Relaxed structures from a DFT study of interstitial C at the coherent twin boundary on (112) in W (Im-3m)

They can include metastable forms and reference structures, such as a clean host or a free molecule. Learned potentials proposed many of the starting structures, and made any amorphous part.

A guest at one site (CW168), relaxed in r2SCAN with the slip held:
169
Lattice="0 -8.9631 0 8.2331 4.4815 0 0 0 36.4246" pbc="T T T"
W 0.913 -6.706 1.221
W 3.657 -6.706 1.222
W 0.913 -2.225 1.221
W 3.657 -2.226 1.222
W 6.402 -2.225 1.222
W 6.402 2.256 1.222
W 0 -8.942 2.514
W 0 -4.461 2.515
W 2.744 -4.46 2.515
W 5.489 -4.46 2.515
W 2.744 0.021 2.514
W 5.489 0.021 2.515
W 1.833 -6.697 3.809
W 1.833 -2.215 3.809
W 4.577 -2.215 3.808
W 7.322 -2.215 3.808
W 4.577 2.266 3.808
W 7.322 2.266 3.808
W 0.922 -4.453 5.093
W 3.666 -4.453 5.092
W 6.411 -4.453 5.093
W 0.922 0.029 5.093
W 3.666 0.029 5.093
W 6.41 0.029 5.094
W 2.74 -6.691 6.391
W 2.74 -2.209 6.391
W 5.485 -2.21 6.391
W 8.229 -2.21 6.391
W 5.485 2.272 6.391
W 8.229 2.272 6.391
W 1.831 -4.449 7.653
W 4.576 -4.449 7.653
W 7.32 -4.449 7.653
W 1.832 0.033 7.653
W 4.576 0.033 7.654
W 7.32 0.033 7.653
W 0.9 -6.689 9.02
W 3.644 -6.688 9.02
W 0.9 -2.207 9.02
W 3.644 -2.209 9.02
W 6.388 -2.209 9.02
W 6.388 2.275 9.02
W 1.837 -4.45 10.388
W 4.582 -4.45 10.388
W 7.326 -4.45 10.388
W 1.838 0.032 10.388
W 4.582 0.032 10.387
W 7.326 0.032 10.388
W 0.002 -6.692 11.65
W 2.746 -6.692 11.649
W 0.002 -2.211 11.649
W 2.746 -2.211 11.65
W 5.491 -2.211 11.65
W 5.491 2.271 11.65
W 0.928 -4.454 12.948
W 3.673 -4.454 12.948
W 6.417 -4.454 12.948
W 0.928 0.027 12.948
W 3.672 0.027 12.948
W 6.417 0.027 12.947
W 1.839 -6.699 14.232
W 1.839 -2.217 14.232
W 4.583 -2.217 14.232
W 7.328 -2.217 14.233
W 4.583 2.264 14.232
W 7.328 2.264 14.233
W 0.007 -8.944 15.527
W 0.007 -4.463 15.526
W 2.751 -4.462 15.526
W 5.495 -4.462 15.526
W 2.751 0.019 15.527
W 5.495 0.019 15.526
W 0.919 -6.709 16.819
W 3.664 -6.709 16.819
W 0.919 -2.227 16.819
W 3.664 -2.228 16.819
W 6.408 -2.227 16.819
W 6.408 2.254 16.819
W 1.832 -4.475 18.112
W 4.578 -4.475 18.112
W 7.321 -4.475 18.113
W 1.832 0.007 18.112
W 4.578 0.007 18.113
W 7.321 0.007 18.111
W 0.002 -6.723 19.405
W 2.746 -6.723 19.404
W 0.002 -2.241 19.405
W 2.746 -2.241 19.405
W 5.49 -2.241 19.405
W 5.49 2.24 19.405
W 0.916 -4.49 20.692
W 3.66 -4.491 20.696
W 6.403 -4.49 20.699
W 0.913 -0.009 20.701
W 3.656 -0.009 20.697
W 6.405 -0.009 20.698
W 1.829 -6.742 21.99
W 1.828 -2.258 21.992
W 4.572 -2.257 21.992
W 7.313 -2.26 21.991
W 4.571 2.222 21.99
W 7.315 2.223 21.991
W 0.002 -4.51 23.278
W 2.753 -4.508 23.258
W 5.485 -4.51 23.281
W 2.734 -0.028 23.283
W 5.47 -0.027 23.265
W 8.227 4.452 23.285
W 0.917 -6.77 24.567
W 3.662 -6.754 24.587
W 0.917 -2.28 24.577
W 3.662 -2.283 24.588
W 6.402 -2.287 24.579
W 6.399 2.213 24.572
W 7.198 -0.048 25.749
W 1.855 -4.535 25.812
W 4.595 -4.524 25.859
W 7.325 -4.546 25.868
W 1.819 -0.05 25.858
W 4.533 -0.044 25.851
W 0.07 -6.803 27.232
W 2.825 -6.794 27.232
C 0.357 -4.716 27.233
W 0.059 -2.358 27.232
W 2.8 -2.28 27.232
W 5.504 -2.285 27.232
W 5.513 2.186 27.232
W 4.59 -4.523 28.607
W 7.319 -4.545 28.598
W 1.814 -0.05 28.607
W 4.528 -0.043 28.615
W 1.851 -4.534 28.655
W 7.193 -0.047 28.715
W 0.912 -6.769 29.899
W 3.658 -6.753 29.879
W 0.912 -2.278 29.888
W 3.657 -2.282 29.878
W 6.397 -2.286 29.886
W 6.394 2.214 29.893
W 2.747 -4.507 31.208
W 5.479 -4.508 31.184
W 2.728 -0.026 31.182
W 5.464 -0.025 31.2
W 8.23 -0.027 31.187
W 8.221 4.454 31.18
W 1.823 -6.74 32.476
W 1.822 -2.256 32.474
W 4.566 -2.255 32.473
W 7.307 -2.258 32.474
W 4.565 2.224 32.476
W 7.309 2.225 32.474
W 0.91 -4.488 33.773
W 3.654 -4.488 33.769
W 6.397 -4.488 33.766
W 0.907 -0.007 33.764
W 3.65 -0.007 33.768
W 6.398 -0.007 33.767
W 2.74 -6.721 35.061
W 2.74 -2.238 35.06
W 5.483 -2.239 35.06
W 8.229 -2.239 35.06
W 5.483 2.242 35.06
W 8.229 2.243 35.06
W 1.825 -4.472 36.354
W 4.571 -4.472 36.353
W 7.314 -4.473 36.352
W 1.826 0.009 36.354
W 4.571 0.009 36.353
W 7.314 0.009 36.354

A guest at one site (CW168), relaxed in r2SCAN with the slip held:
169
Lattice="0 -8.9631 0 8.2331 4.4815 0 0 0 36.4246" pbc="T T T"
W 0.916 -6.713 1.216
W 3.66 -6.713 1.216
W 0.916 -2.231 1.216
W 3.66 -2.231 1.217
W 6.404 -2.232 1.217
W 6.404 2.25 1.216
W 0 -8.946 2.509
W 0.001 -4.465 2.509
W 2.745 -4.465 2.509
W 5.489 -4.465 2.509
W 2.745 0.017 2.509
W 5.489 0.017 2.509
W 1.83 -6.698 3.803
W 1.83 -2.217 3.803
W 4.575 -2.217 3.803
W 7.319 -2.217 3.803
W 4.575 2.265 3.803
W 7.319 2.265 3.803
W 0.918 -4.451 5.088
W 3.662 -4.452 5.088
W 6.406 -4.452 5.089
W 0.918 0.03 5.089
W 3.662 0.03 5.088
W 6.406 0.03 5.088
W 2.732 -6.686 6.386
W 2.732 -2.205 6.386
W 5.476 -2.205 6.386
W 8.221 -2.205 6.386
W 5.476 2.277 6.386
W 8.22 2.277 6.387
W 1.825 -4.44 7.647
W 4.569 -4.44 7.647
W 7.314 -4.441 7.648
W 1.825 0.041 7.647
W 4.57 0.041 7.647
W 7.314 0.041 7.647
W 0.865 -6.675 9.018
W 3.609 -6.675 9.018
W 0.865 -2.193 9.018
W 3.609 -2.194 9.018
W 6.353 -2.194 9.018
W 6.354 2.288 9.018
W 1.772 -4.43 10.382
W 4.517 -4.43 10.382
W 7.262 -4.43 10.383
W 1.772 0.052 10.381
W 4.516 0.052 10.381
W 7.261 0.052 10.382
W 2.685 -6.669 11.646
W 2.686 -2.188 11.646
W 5.43 -2.188 11.646
W 8.174 -2.187 11.646
W 5.43 2.294 11.646
W 8.174 2.294 11.647
W 0.869 -4.43 12.944
W 3.613 -4.43 12.943
W 6.358 -4.429 12.943
W 0.869 0.052 12.945
W 3.614 0.052 12.944
W 6.358 0.052 12.943
W 1.788 -6.673 14.229
W 1.788 -2.192 14.228
W 4.532 -2.191 14.229
W 7.276 -2.191 14.229
W 4.531 2.289 14.228
W 7.277 2.289 14.229
W 2.707 -4.438 15.521
W 5.453 -4.437 15.52
W 8.196 -4.437 15.522
W 2.708 0.043 15.523
W 5.453 0.043 15.523
W 8.196 0.044 15.522
W 0.888 -6.688 16.818
W 3.634 -6.687 16.816
W 0.888 -2.205 16.816
W 3.632 -2.202 16.814
W 6.379 -2.204 16.818
W 6.377 2.275 16.816
W 1.814 -4.454 18.106
W 4.564 -4.457 18.097
W 7.304 -4.458 18.11
W 1.813 0.029 18.109
W 4.562 0.026 18.112
W 7.308 0.024 18.113
W 0.008 -6.709 19.416
W 2.749 -6.71 19.396
W 2.748 -2.22 19.391
W 5.498 -2.223 19.403
W 5.494 2.249 19.404
W 8.231 2.254 19.401
W 0.941 -4.485 20.702
W 3.696 -4.476 20.652
W 6.425 -4.48 20.691
W 0.922 -0.004 20.692
W 3.676 0.009 20.703
W 6.431 -0.005 20.704
W 1.872 -6.753 22.011
W 7.344 -2.276 22.016
W 1.854 -2.217 21.965
W 4.627 -2.22 21.976
W 4.636 2.218 21.986
W 7.354 2.195 22
W 2.927 -4.317 23.154
W 0.07 -4.548 23.292
W 5.551 -4.529 23.295
W 0.026 -0.084 23.276
W 2.784 -0.064 23.307
W 5.548 -0.041 23.298
C 2.245 -5.987 23.943
W 0.976 -2.317 24.597
W 3.717 -2.263 24.611
W 6.408 -2.304 24.606
W 6.506 2.161 24.603
W 0.779 -7.009 24.736
W 3.834 -6.846 24.681
W 1.891 -4.619 25.782
W 7.322 -4.589 25.908
W 4.64 -4.542 25.875
W 1.89 -0.113 25.905
W 4.655 -0.098 25.916
W 7.39 -0.086 25.881
W 0.066 -2.329 27.232
W 0.041 -6.779 27.304
W 2.797 -6.815 27.27
W 2.793 -2.335 27.253
W 5.528 -2.309 27.262
W 5.547 2.167 27.267
W 1.845 -4.543 28.579
W 4.595 -4.547 28.613
W 7.342 -4.545 28.628
W 1.84 -0.071 28.636
W 4.582 -0.056 28.636
W 7.314 -0.055 28.627
W 0.933 -6.768 29.893
W 3.672 -6.767 29.885
W 0.933 -2.299 29.882
W 3.677 -2.295 29.881
W 6.417 -2.29 29.894
W 6.424 2.191 29.885
W 0.005 -4.519 31.177
W 2.748 -4.52 31.175
W 5.493 -4.52 31.182
W 0.003 -0.04 31.188
W 2.746 -0.039 31.188
W 5.489 -0.037 31.188
W 1.834 -6.749 32.47
W 1.834 -2.271 32.466
W 4.576 -2.268 32.469
W 7.322 -2.268 32.471
W 4.578 2.214 32.468
W 7.323 2.212 32.469
W 0.92 -4.499 33.761
W 3.663 -4.499 33.76
W 6.407 -4.499 33.763
W 0.919 -0.018 33.763
W 3.663 -0.018 33.764
W 6.409 -0.018 33.762
W 0.003 -6.73 35.056
W 2.748 -6.73 35.055
W 0.004 -2.249 35.055
W 2.747 -2.249 35.055
W 5.492 -2.249 35.056
W 5.492 2.233 35.055
W 1.832 -4.481 36.347
W 4.576 -4.481 36.348
W 7.321 -4.481 36.348
W 1.832 0.001 36.349
W 4.576 0.001 36.348
W 7.321 0.001 36.348

A guest at one site (CW168), relaxed in r2SCAN with the slip held:
169
Lattice="0 -8.9631 0 8.2331 4.4815 0 0 0 36.4246" pbc="T T T"
W 0.92 -6.726 1.216
W 3.664 -6.726 1.216
W 0.92 -2.244 1.216
W 3.664 -2.244 1.216
W 6.408 -2.244 1.216
W 6.408 2.237 1.216
W 0.007 -4.487 2.508
W 2.752 -4.487 2.508
W 5.496 -4.487 2.508
W 0.007 -0.006 2.508
W 2.752 -0.006 2.508
W 5.496 -0.006 2.508
W 1.84 -6.73 3.803
W 1.84 -2.249 3.803
W 4.584 -2.249 3.803
W 7.328 -2.249 3.803
W 4.584 2.233 3.803
W 7.328 2.233 3.803
W 0.929 -4.491 5.088
W 3.674 -4.491 5.088
W 6.418 -4.491 5.088
W 0.929 -0.01 5.088
W 3.673 -0.01 5.088
W 6.418 -0.01 5.088
W 0.001 -6.734 6.386
W 2.745 -6.733 6.386
W 0.001 -2.252 6.385
W 2.745 -2.252 6.386
W 5.49 -2.252 6.386
W 5.49 2.229 6.386
W 1.839 -4.494 7.646
W 4.584 -4.494 7.646
W 7.328 -4.495 7.647
W 1.839 -0.013 7.646
W 4.583 -0.013 7.646
W 7.328 -0.013 7.647
W 0.887 -6.736 9.017
W 3.631 -6.736 9.016
W 0.886 -2.255 9.017
W 3.631 -2.255 9.017
W 6.375 -2.255 9.017
W 6.375 2.226 9.016
W 1.801 -4.497 10.382
W 4.544 -4.496 10.382
W 7.289 -4.496 10.382
W 1.8 -0.015 10.381
W 4.545 -0.017 10.382
W 7.29 -0.016 10.383
W 2.714 -6.739 11.643
W 2.715 -2.258 11.647
W 5.46 -2.257 11.646
W 8.203 -2.258 11.646
W 5.46 2.223 11.642
W 8.204 2.223 11.646
W 0.902 -4.499 12.946
W 3.646 -4.499 12.943
W 6.391 -4.498 12.942
W 0.902 -0.02 12.942
W 3.647 -0.021 12.94
W 6.395 -0.02 12.945
W 1.822 -6.744 14.224
W 1.821 -2.268 14.23
W 4.57 -2.264 14.232
W 7.315 -2.26 14.233
W 4.573 2.222 14.211
W 7.313 2.221 14.228
W 0.011 -4.51 15.541
W 2.745 -4.504 15.528
W 5.495 -4.497 15.522
W 2.749 -0.036 15.508
W 5.499 -0.029 15.52
W 8.232 4.457 15.52
W 0.94 -6.753 16.819
W 3.699 -6.754 16.755
W 0.92 -2.276 16.819
W 3.67 -2.28 16.826
W 6.433 -2.267 16.831
W 6.427 2.216 16.81
W 4.622 -4.503 18.107
W 7.344 -4.472 18.121
W 1.838 -0.078 18.076
W 4.639 -0.078 18.087
W 7.346 -0.008 18.135
W 1.88 -4.521 18.176
W 2.986 -7.022 19.244
W 0.09 -6.694 19.441
W 5.529 -2.252 19.426
W 0.019 -2.211 19.413
W 2.767 -2.246 19.429
W 5.566 2.241 19.416
C 2.145 -5.565 20.115
W 6.449 -4.454 20.724
W 3.72 -4.449 20.744
W 3.694 -0.051 20.747
W 0.942 0.014 20.718
W 6.395 0.007 20.733
W 0.787 -4.287 20.842
W 1.854 -6.668 21.991
W 7.324 -2.209 22.034
W 4.602 2.248 22.024
W 1.834 -2.19 22.055
W 4.587 -2.219 22.05
W 7.298 2.301 22.054
W 2.726 -4.439 23.336
W 5.472 -4.446 23.321
W 8.226 -4.435 23.314
W 2.73 0.039 23.324
W 5.468 0.029 23.332
W 8.198 0.037 23.36
W 0.901 -6.687 24.62
W 3.639 -6.688 24.609
W 0.896 -2.199 24.633
W 3.647 -2.205 24.63
W 6.39 -2.21 24.627
W 6.385 2.28 24.623
W 4.544 -4.451 25.884
W 1.803 -4.45 25.889
W 7.29 -4.449 25.883
W 1.802 0.035 25.883
W 4.542 0.033 25.887
W 7.282 0.032 25.898
W 2.739 -6.696 27.254
W 2.739 -2.213 27.256
W 5.484 -2.215 27.255
W 8.229 -2.216 27.256
W 5.481 2.271 27.253
W 8.227 2.272 27.258
W 1.819 -4.461 28.622
W 4.562 -4.461 28.621
W 7.306 -4.46 28.621
W 1.819 0.022 28.621
W 4.564 0.021 28.621
W 7.309 0.021 28.624
W 0.911 -6.707 29.885
W 3.655 -6.706 29.884
W 0.911 -2.224 29.885
W 3.655 -2.224 29.885
W 6.399 -2.224 29.885
W 6.399 2.258 29.885
W 2.732 -4.469 31.183
W 5.476 -4.469 31.183
W 8.221 -4.469 31.183
W 2.732 0.012 31.182
W 5.476 0.012 31.183
W 8.221 0.012 31.184
W 1.822 -6.713 32.467
W 1.822 -2.232 32.468
W 4.566 -2.232 32.468
W 7.311 -2.232 32.468
W 4.566 2.25 32.467
W 7.311 2.249 32.468
W 0.912 -4.476 33.762
W 3.656 -4.476 33.761
W 6.401 -4.476 33.761
W 0.912 0.005 33.761
W 3.656 0.005 33.761
W 6.401 0.005 33.761
W 0.001 -6.72 35.055
W 2.745 -6.72 35.055
W 0 -2.239 35.055
W 2.745 -2.239 35.055
W 5.489 -2.239 35.055
W 5.489 2.243 35.055
W 1.833 -4.482 36.348
W 4.577 -4.483 36.347
W 7.321 -4.482 36.347
W 1.833 -0.001 36.347
W 4.577 -0.001 36.348
W 7.322 -0.001 36.348
